Relaxed surfaces of Cu2SiTe2Se (Imm2)

Miller indices refer to the conventional cell with roughly a = 4.2 Å, b = 12.3 Å, c = 5.6 Å. A slab's termination, or an adsorbate's site, needn't be the most stable one. Unless it was free, the lattice is the bulk crystal's, which may come from another functional.

A (010) slab (4 Cu, 2 Se, 2 Si and 4 Te atoms), relaxed in RPBE:
12
Lattice="4.2443 0 0 0 5.8155 0 0 0 24.7075" pbc="T T F"
Te 0 4.42 7.062
Cu 2.122 3.248 7.889
Si 0 5.764 9.185
Se 2.122 1.292 9.266
Cu 2.122 2.853 11.187
Te 0 4.329 11.322
Te 2.122 1.421 13.386
Cu 0 5.76 13.521
Se 0 4.2 15.441
Si 2.122 2.857 15.523
Cu 0 0.341 16.818
Te 2.122 1.513 17.646

A (010) slab (8 Cu, 4 Se, 4 Si and 8 Te atoms), relaxed in RPBE with the first 12 atoms held:
24
Lattice="4.2443 5.8155 0 -4.2443 5.8155 0 0 0 24.7075" pbc="T T F"
Te 0 4.42 5.812
Te 0 10.236 5.812
Cu -2.122 3.248 6.639
Cu 2.122 3.248 6.639
Si 0 5.764 7.935
Si 0 11.58 7.935
Se -2.122 7.108 8.016
Se 2.122 7.108 8.016
Cu -2.122 8.668 9.937
Cu 2.122 8.668 9.937
Te 0 4.329 10.072
Te 0 10.144 10.072
Te -2.129 7.233 12.139
Te 2.115 7.237 12.139
Cu -0.006 5.763 12.27
Cu -0.008 11.58 12.269
Se -0.014 4.193 14.19
Se -0.026 10.016 14.192
Si -2.136 8.662 14.276
Si 2.104 8.672 14.274
Cu -0.01 0.34 15.571
Cu 0.001 6.145 15.565
Te -2.123 7.316 16.397
Te 2.114 7.332 16.4
